Relaxed structures from a DFT study of an O vacancy near the interface of amorphous Al2O3 on ZnO(11-20)

They can include metastable forms and reference structures, such as a clean host or a free molecule. Learned potentials proposed many of the starting structures, and made any amorphous part.

A reaction's end (Al50HO138Zn64, charge +1), relaxed in HSE06:
253
Lattice="11.2082 0 0 0 10.4233 0 0 0 24.4161" pbc="T T T"
Zn 7.538 2.702 0.253
O 3.934 7.166 0.502
O 9.667 1.758 0.561
Zn 3.829 5.164 0.608
O 7.555 10.047 0.585
Zn 9.55 10.218 0.579
O 1.86 4.627 0.729
O 7.562 4.613 0.682
O 3.786 2.086 0.835
Zn 1.867 2.632 0.78
O 9.468 7.288 0.807
Zn 1.981 7.915 0.76
Zn 7.628 7.935 0.818
O 1.997 9.819 0.787
Zn 3.739 0.076 0.932
Zn 9.317 5.26 0.919
O 6.723 2.086 2.186
Zn 6.646 5.2 2.244
Zn 6.725 0.131 2.304
Zn 10.348 2.527 2.252
O 4.732 4.653 2.274
O 6.683 7.202 2.348
Zn 4.827 7.807 2.258
O 4.871 9.8 2.329
O 10.379 9.78 2.326
Zn 1.034 10.402 2.34
O 1.04 1.972 2.368
Zn 4.88 2.686 2.393
O 10.405 4.529 2.353
O 1.117 7.187 2.417
Zn 10.47 7.822 2.414
Zn 1.034 5.233 2.454
O 3.904 1.968 3.941
O 9.479 1.963 3.921
Zn 7.617 2.621 3.856
O 7.586 4.595 3.912
O 3.908 7.205 3.903
O 7.611 9.792 3.897
Zn 2.023 2.571 3.975
O 2.019 4.555 3.992
Zn 3.873 5.226 3.95
Zn 9.462 5.169 3.99
O 9.489 7.153 3.985
Zn 2.041 7.833 4.017
Zn 7.62 7.803 3.967
O 2.024 9.807 3.973
Zn 3.902 10.404 3.959
Zn 9.48 10.406 3.958
O 6.713 1.955 5.509
Zn 10.429 2.559 5.544
Zn 6.691 5.185 5.547
Zn 6.711 10.394 5.547
O 1.095 1.948 5.597
Zn 4.844 2.582 5.561
O 10.43 4.54 5.584
O 4.816 4.565 5.555
Zn 1.089 5.171 5.621
O 1.102 7.154 5.617
O 6.702 7.165 5.593
Zn 4.836 7.788 5.554
Zn 10.435 7.774 5.596
O 4.841 9.765 5.558
O 10.425 9.758 5.574
Zn 1.085 10.39 5.594
Zn 7.657 2.543 7.134
O 7.639 4.525 7.15
O 3.917 1.935 7.175
O 9.526 1.914 7.185
Zn 2.044 2.554 7.213
O 2.033 4.535 7.232
Zn 9.513 5.14 7.223
Zn 3.899 5.164 7.193
O 3.912 7.144 7.183
O 9.513 7.124 7.217
Zn 2.039 7.764 7.237
Zn 7.646 7.761 7.212
O 2.032 9.746 7.202
O 7.645 9.739 7.16
Zn 3.902 10.375 7.171
Zn 9.514 10.354 7.223
O 6.748 1.896 8.775
Zn 4.886 2.545 8.771
Zn 10.472 2.508 8.799
O 4.838 4.528 8.819
O 10.455 4.489 8.837
Zn 6.712 5.141 8.76
Zn 10.465 7.733 8.82
Zn 4.856 7.755 8.798
O 4.853 9.73 8.771
Zn 6.731 10.334 8.799
Zn 1.098 10.362 8.821
O 1.145 1.923 8.862
Zn 1.114 5.121 8.873
O 1.128 7.107 8.876
O 6.726 7.12 8.861
O 10.447 9.712 8.853
O 7.66 4.474 10.337
O 9.585 1.821 10.438
O 3.98 1.926 10.396
Zn 7.724 2.492 10.358
Zn 3.912 5.127 10.441
O 3.951 7.107 10.433
O 9.551 7.056 10.434
O 2.031 9.709 10.411
O 7.685 9.665 10.387
Zn 3.889 10.363 10.356
Zn 2.11 2.53 10.473
O 2.039 4.524 10.515
Zn 9.538 5.062 10.483
Zn 2.083 7.742 10.462
Zn 7.688 7.699 10.469
Zn 9.561 10.248 10.543
O 4.908 9.723 11.918
O 6.795 1.821 12.032
Zn 10.624 2.367 12.001
Zn 6.802 5.071 12.004
Zn 4.891 2.48 12.05
O 10.519 4.342 12.086
O 4.893 4.504 12.12
Zn 10.447 7.605 12.086
Zn 4.867 7.733 12.062
Zn 1.179 10.235 12.142
Zn 6.802 10.202 12.08
O 1.302 1.793 12.151
Zn 1.157 5.096 12.23
O 1.209 7.162 12.242
O 10.493 9.591 12.226
O 6.72 7.05 12.264
O 7.999 4.127 13.158
O 9.215 6.504 13.237
O 2.645 9.425 13.229
O 8.032 9.239 13.253
O 9.298 1.537 13.424
O 3.736 1.615 13.382
Al 7.749 2.44 13.412
O 3.74 6.789 13.415
O 2.474 4.19 13.452
Al 4.145 10.324 13.487
Al 9.656 4.815 13.641
Al 4.021 5.045 13.616
Al 7.825 7.526 13.621
Al 2.277 7.768 13.58
Al 2.18 2.393 13.739
Al 9.575 9.933 13.91
O 0.227 5.546 14.338
O 0.59 2.862 14.386
O 5.526 9.996 14.441
O 11.077 0.254 14.626
Al 10.395 1.945 14.838
O 6.754 2.014 14.798
O 9.909 8.329 14.85
O 4.987 4.351 14.935
O 9.538 3.715 15.083
Al 11.131 7.061 15.141
O 1.341 8.119 15.092
Al 1.33 4.361 15.256
Al 6.791 0.267 15.354
O 7.481 7.206 15.393
O 8.557 0.002 15.534
O 2.756 5.573 15.74
Al 0.98 9.854 15.715
O 2.402 0.378 15.755
O 2.559 3.003 15.776
Al 6.128 3.206 15.95
Al 3.778 4.194 16.301
O 4.923 7.709 16.297
Al 8.962 7.768 16.256
O 6.914 4.81 16.511
Al 6.173 6.433 16.456
O 10.18 1.854 16.619
O 10.297 6.634 16.639
Al 10.089 3.616 16.745
Al 3.143 1.536 16.862
O 0.438 4.415 16.857
O 4.654 2.753 16.982
Al 3.424 6.787 16.981
O 6.319 10.379 17.017
Al 9.488 0.239 17.066
O 11.075 9.735 17.219
O 7.228 2.479 17.309
O 4.611 5.453 17.485
Al 5 9.15 17.58
O 1.745 6.875 17.744
O 8.677 8.717 17.666
O 3.948 0.117 17.859
Al 7.507 4.063 17.962
Al 0.221 5.944 17.982
H 6.875 6.934 18.032
O 9.218 4.345 18.123
Al 6.975 1.045 18.281
O 2.153 1.637 18.439
O 3.901 7.937 18.418
O 8.677 0.655 18.631
O 2.811 4.194 18.84
Al 7.558 8.266 18.9
Al 11.116 9.035 18.869
Al 4.546 4.475 19.013
Al 1.345 3.084 19.116
O 10.69 7.314 19.126
Al 2.832 0.177 19.196
O 6.302 4.104 19.236
Al 2.389 7.696 19.17
O 6.132 9.255 19.158
O 1.641 9.277 19.304
O 10.895 2.382 19.414
O 0.392 4.753 19.373
Al 9.997 3.941 19.744
O 6.286 1.463 19.966
Al 9.694 1.252 20.089
O 8.628 2.772 20.235
O 10.389 9.94 20.203
O 8.106 7.702 20.448
O 2.205 6.658 20.488
Al 5.674 10.293 20.526
Al 6.973 3.096 20.587
Al 9.78 6.96 20.639
Al 2.385 4.833 20.676
O 3.886 10.33 20.675
O 4.238 4.738 20.753
O 1.823 3.076 20.867
O 9.469 5.224 20.876
O 6.878 4.388 21.807
O 11.027 7.617 21.755
O 6.641 9.639 21.845
O 1.369 0.196 22.029
O 10.112 1.179 21.957
Al 10.877 9.95 21.963
Al 5.291 5.083 22.11
O 5.444 6.843 22.137
Al 1.598 7.1 22.142
Al 7.08 7.776 22.119
Al 1.659 1.997 22.195
O 1.852 5.286 22.357
Al 3.111 10.123 22.361
Al 8.666 4.948 22.495
O 2.919 8.287 22.529
O 3.296 1.582 22.727
O 8.49 6.801 22.729
O 8.777 3.294 23.054
Al 10.115 2.28 23.351
Al 4.566 7.927 23.405
O 10.174 9.228 23.429
O 0.666 2.79 23.466
O 4.623 4.164 23.485
Al 10.231 7.369 23.533
O 6.127 1.567 23.604
O 10.298 5.316 23.564
O 4.515 9.81 23.563
Al 6.359 10.153 23.613
Al 4.56 2.39 23.67
Al 0.843 5.079 23.749
O 6.382 8.236 23.802
O 0.868 6.984 23.897

A reaction's end (Al50HO138Zn64, charge +1), relaxed in HSE06:
253
Lattice="11.2082 0 0 0 10.4233 0 0 0 24.4161" pbc="T T T"
Zn 7.524 2.698 0.261
O 3.925 7.16 0.511
O 9.652 1.75 0.59
Zn 3.826 5.157 0.617
O 7.549 10.029 0.59
Zn 9.538 10.213 0.594
O 7.549 4.616 0.68
O 3.781 2.073 0.846
Zn 1.867 2.63 0.804
O 1.86 4.628 0.754
O 9.459 7.276 0.808
Zn 1.98 7.914 0.767
Zn 7.621 7.926 0.824
O 1.993 9.815 0.79
Zn 3.737 0.065 0.932
Zn 9.308 5.248 0.92
O 6.72 2.084 2.19
Zn 6.64 5.199 2.246
Zn 6.72 0.13 2.302
Zn 10.347 2.527 2.264
O 4.729 4.649 2.283
Zn 4.823 7.805 2.259
O 4.87 9.796 2.332
O 10.379 9.774 2.331
Zn 1.031 10.401 2.342
O 1.036 1.968 2.389
Zn 4.878 2.683 2.397
O 10.401 4.528 2.357
O 1.113 7.187 2.421
O 6.677 7.199 2.355
Zn 10.465 7.817 2.41
Zn 1.029 5.234 2.47
O 3.905 1.97 3.949
O 9.475 1.964 3.93
Zn 7.614 2.623 3.858
O 7.584 4.596 3.911
O 3.906 7.207 3.904
O 7.611 9.795 3.895
Zn 2.026 2.573 3.985
O 2.021 4.555 4
Zn 3.872 5.229 3.953
Zn 9.457 5.172 3.988
O 9.486 7.155 3.983
Zn 2.041 7.838 4.015
Zn 7.619 7.808 3.965
O 2.028 9.809 3.97
Zn 3.904 10.407 3.958
Zn 9.479 10.409 3.954
O 6.714 1.962 5.513
Zn 10.432 2.567 5.544
Zn 6.69 5.192 5.543
Zn 4.839 7.795 5.548
Zn 6.713 10.403 5.541
O 1.096 1.953 5.605
Zn 4.846 2.589 5.564
O 10.432 4.547 5.579
O 4.818 4.571 5.556
Zn 1.089 5.178 5.622
O 1.103 7.16 5.615
O 6.702 7.171 5.59
Zn 10.438 7.781 5.585
O 4.846 9.771 5.555
O 10.431 9.763 5.564
Zn 1.089 10.397 5.587
Zn 7.66 2.555 7.134
O 7.641 4.535 7.143
O 3.921 1.944 7.18
O 9.528 1.926 7.185
Zn 2.05 2.564 7.213
O 2.037 4.543 7.228
Zn 3.901 5.175 7.19
Zn 9.512 5.153 7.211
O 9.516 7.135 7.205
O 3.917 7.154 7.177
Zn 2.047 7.775 7.227
Zn 7.651 7.774 7.201
O 2.044 9.755 7.188
O 7.654 9.751 7.152
Zn 3.913 10.386 7.166
Zn 9.52 10.368 7.203
Zn 6.709 5.158 8.748
O 6.759 1.913 8.782
Zn 10.475 2.524 8.792
Zn 4.896 2.56 8.771
O 4.84 4.54 8.812
O 10.458 4.502 8.821
O 6.732 7.135 8.846
Zn 4.864 7.77 8.787
Zn 10.477 7.75 8.797
O 4.872 9.745 8.763
O 10.465 9.73 8.824
Zn 1.116 10.378 8.802
Zn 6.745 10.353 8.789
O 1.148 1.937 8.864
Zn 1.116 5.134 8.862
O 1.134 7.118 8.863
O 7.656 4.505 10.327
O 9.584 1.844 10.441
O 3.994 1.943 10.4
Zn 7.72 2.527 10.369
Zn 3.921 5.143 10.439
O 3.962 7.121 10.418
O 9.562 7.082 10.408
Zn 2.097 7.745 10.445
O 2.068 9.712 10.374
O 7.701 9.678 10.376
Zn 3.92 10.381 10.351
Zn 2.129 2.55 10.462
O 2.044 4.54 10.501
Zn 9.532 5.089 10.453
Zn 7.693 7.709 10.45
Zn 9.569 10.274 10.491
O 4.92 9.739 11.922
O 6.788 1.826 12.035
Zn 10.665 2.394 11.963
O 10.517 4.356 12.047
Zn 6.801 5.105 12.004
O 1.322 1.789 12.136
Zn 4.887 2.507 12.065
O 4.896 4.528 12.107
Zn 10.465 7.597 12.067
Zn 4.864 7.746 12.056
Zn 1.243 10.241 12.089
Zn 6.808 10.224 12.056
Zn 1.16 5.113 12.213
O 6.725 7.102 12.24
O 1.22 7.182 12.226
O 10.541 9.615 12.152
O 7.989 4.096 13.111
O 9.165 6.507 13.16
O 2.658 9.428 13.224
O 8.043 9.328 13.28
O 9.294 1.483 13.447
O 3.745 1.61 13.39
Al 7.753 2.414 13.416
O 2.471 4.189 13.418
O 3.745 6.788 13.39
Al 4.162 10.321 13.499
Al 9.629 4.838 13.58
Al 4.017 5.043 13.622
Al 7.83 7.582 13.596
Al 2.291 7.769 13.58
Al 2.194 2.399 13.741
Al 9.675 9.951 13.766
O 0.582 2.9 14.316
O 0.204 5.578 14.28
O 5.522 9.961 14.469
O 11.055 0.283 14.67
O 9.986 8.355 14.663
O 6.862 1.91 14.847
Al 10.412 1.999 14.797
O 4.95 4.185 14.859
O 9.512 3.734 15.01
Al 11.123 7.077 15.115
O 1.355 8.122 15.091
Al 1.322 4.395 15.209
Al 6.815 0.153 15.397
O 7.524 7.365 15.368
O 2.376 0.387 15.743
O 2.774 5.557 15.659
Al 0.983 9.836 15.705
O 2.489 3.004 15.79
O 8.577 10.104 15.796
Al 6.115 3.149 15.922
Al 8.96 8.14 16.14
Al 3.781 4.143 16.253
O 4.898 7.667 16.275
O 6.831 4.832 16.432
O 10.172 1.952 16.569
Al 6.332 6.584 16.594
O 10.277 6.832 16.617
Al 10.012 3.721 16.684
O 0.351 4.528 16.747
Al 3.134 1.505 16.871
O 4.63 2.657 16.915
Al 3.438 6.731 16.958
Al 9.597 0.403 17.107
O 6.313 10.354 17.063
O 7.217 2.515 17.326
O 11.046 9.738 17.26
O 4.48 5.333 17.5
Al 4.995 9.082 17.605
O 1.725 6.859 17.724
O 3.909 0.044 17.84
Al 7.41 4.157 17.927
Al 0.177 5.977 17.924
O 8.653 8.404 17.898
O 9.142 4.374 18.09
Al 7.007 1.047 18.273
H 9.384 7.855 18.31
O 3.9 7.85 18.423
O 2.154 1.615 18.476
O 8.717 0.65 18.615
Al 7.198 7.799 18.851
Al 11.168 9.075 18.942
O 2.757 4.155 18.957
Al 4.488 4.471 19.052
O 10.599 7.361 19.137
Al 2.857 0.153 19.213
Al 1.314 3.062 19.164
O 6.24 4.07 19.241
Al 2.392 7.634 19.163
O 6.07 9.148 19.184
O 0.312 4.741 19.272
O 1.674 9.237 19.338
O 10.866 2.361 19.391
Al 9.953 3.935 19.694
O 6.309 1.416 19.953
Al 9.684 1.254 20.124
O 8.617 2.756 20.244
O 10.402 9.958 20.242
O 7.973 7.561 20.434
O 2.147 6.615 20.489
Al 5.699 10.238 20.51
Al 6.955 3.074 20.566
Al 2.389 4.8 20.739
Al 9.688 6.944 20.703
O 3.903 10.323 20.687
O 4.226 4.718 20.803
O 1.719 3.082 20.932
O 9.472 5.188 20.881
O 6.881 4.361 21.803
O 11.005 7.603 21.757
O 6.653 9.617 21.855
O 10.123 1.187 21.988
Al 10.879 9.957 21.999
O 1.372 0.176 22.053
Al 5.301 5.057 22.137
Al 1.583 7.093 22.146
Al 7.065 7.747 22.106
Al 1.641 1.974 22.24
O 5.432 6.815 22.155
O 1.874 5.287 22.406
Al 3.122 10.11 22.36
Al 8.671 4.917 22.492
O 2.917 8.27 22.523
O 3.294 1.575 22.731
O 8.526 6.801 22.698
O 8.77 3.278 23.083
Al 10.114 2.278 23.388
Al 4.561 7.907 23.409
O 10.173 9.224 23.448
O 0.666 2.758 23.525
O 4.636 4.145 23.515
Al 10.227 7.367 23.54
O 6.122 1.547 23.619
O 10.3 5.297 23.575
O 4.514 9.79 23.568
Al 6.359 10.132 23.612
Al 4.558 2.372 23.682
Al 0.843 5.092 23.781
O 6.383 8.209 23.802
O 0.855 6.99 23.907
